Relaxed structures: CdTe/Zn0.125Mg0.875S0.0625Te0.9375 on CdTe(001)

Each layer is strained to the substrate's lattice, and an alloy is one quasirandom cell.

Bulk Zn0.125Mg0.875S0.0625Te0.9375, strained in its (001) plane (14 Mg, 1 S, 15 Te and 2 Zn atoms), relaxed in r2SCAN+rVV10:
32
Lattice="9.232 0 0 0 9.232 0 0 0 12.1937" pbc="T T T"
Mg -0.001 4.611 0.764
Mg 4.616 4.602 0.757
Mg 0.173 0.005 0.895
Mg 4.436 0.004 0.88
Te 6.917 0.007 2.229
Te 2.302 4.595 2.329
Te 6.929 4.632 2.326
S 2.309 9.224 2.254
Mg 2.302 2.081 3.657
Mg 2.296 7.115 3.665
Mg 6.926 2.277 3.814
Mg 6.925 6.982 3.831
Te 0.04 2.204 5.327
Te 4.57 2.276 5.286
Te 4.574 6.959 5.313
Te 0.028 7.05 5.362
Mg 0.003 4.613 6.804
Mg 4.616 4.606 6.841
Mg 4.617 0.015 6.903
Zn 9.21 0.033 6.875
Te 2.214 0.01 8.338
Te 7.008 0.074 8.397
Te 6.936 4.518 8.441
Te 2.3 4.62 8.372
Mg 2.302 2.308 9.906
Zn 6.956 2.265 9.936
Mg 2.302 6.935 9.899
Mg 6.945 6.93 9.919
Te 4.684 2.264 11.401
Te 9.184 2.275 11.436
Te 0.027 6.961 11.486
Te 4.602 6.962 11.457

A superlattice of the two layers (24 Cd, 22 Mg, 2 S, 46 Te and 2 Zn atoms), relaxed in r2SCAN:
96
Lattice="9.232 0 0 0 9.232 0 0 0 37.9034" pbc="T T T"
Cd 0.036 4.616 0.761
Cd 4.582 4.618 0.763
Cd 0.009 9.228 0.818
Cd 4.611 9.228 0.825
Te 2.308 4.617 2.443
Te 6.925 4.616 2.37
Te 6.927 9.23 2.444
Te 2.308 0 2.468
Cd 2.309 2.313 4.084
Cd 6.924 2.324 4.055
Cd 2.309 6.92 4.085
Cd 6.925 6.907 4.056
Te 4.625 2.315 5.709
Te 9.224 2.314 5.708
Te 4.624 6.917 5.709
Te 9.225 6.917 5.709
Cd 4.619 0 7.342
Cd 9.23 -0.001 7.342
Cd 4.619 4.616 7.354
Cd 9.231 4.616 7.352
Te 2.308 -0.001 8.984
Te 2.308 4.616 8.989
Te 6.925 4.616 8.99
Te 6.924 9.231 8.985
Cd 2.308 2.308 10.63
Cd 6.925 2.306 10.625
Cd 2.307 6.923 10.631
Cd 6.925 6.924 10.626
Te 4.621 2.312 12.265
Te 9.227 2.311 12.267
Te 4.62 6.918 12.266
Te 9.227 6.919 12.268
Cd 4.62 0 13.896
Cd 9.227 0 13.9
Cd 4.632 4.615 13.916
Cd 9.215 4.615 13.917
Te 2.309 0 15.521
Te 6.921 -0.001 15.542
Te 2.308 4.615 15.526
Te 6.922 4.614 15.599
Cd 2.308 2.308 17.158
Cd 6.92 2.276 17.221
Cd 2.309 6.923 17.157
Cd 6.919 6.953 17.219
Te 0.031 2.266 18.833
Te 4.58 2.271 18.844
Te 0.031 6.965 18.828
Te 4.581 6.957 18.84
Mg 0.018 4.618 20.319
Mg 4.591 4.616 20.347
Mg 0.196 9.228 20.463
Mg 4.411 9.227 20.466
S 2.301 9.222 21.849
Te 6.922 9.229 21.774
Te 2.287 4.623 21.924
Te 6.936 4.624 21.873
Mg 2.291 2.095 23.229
Mg 2.289 7.129 23.264
Mg 6.934 2.269 23.37
Mg 6.933 6.971 23.387
Te 4.575 2.276 24.834
Te 0.033 2.203 24.895
Te 0.017 7.038 24.937
Te 4.586 6.958 24.876
Zn 9.209 0.027 26.44
Mg 4.616 4.599 26.394
Mg 9.231 4.603 26.381
Mg 4.625 0.021 26.452
Te 2.222 0.008 27.894
Te 2.303 4.618 27.934
Te 7.003 0.074 27.957
Te 6.929 4.534 28.009
Mg 2.294 2.304 29.465
Zn 6.952 2.27 29.494
Mg 2.292 6.938 29.459
Mg 6.948 6.949 29.502
Te 4.677 2.258 30.953
Te 9.182 2.274 30.999
Te 4.594 6.978 31.021
Te 0.028 6.967 31.067
Mg 4.62 4.6 32.484
Mg 9.231 4.603 32.523
Mg 4.442 0.02 32.648
Mg 0.173 0.021 32.667
S 2.313 0.012 34.012
Te 6.919 0.007 34.017
Te 2.321 4.593 34.054
Te 6.915 4.618 34.064
Mg 2.314 2.104 35.412
Mg 2.312 7.112 35.381
Mg 6.921 2.29 35.591
Mg 6.921 6.95 35.585
Te 0.058 6.949 37.04
Te 4.558 6.954 37.047
Te 0.053 2.28 37.052
Te 4.566 2.276 37.061
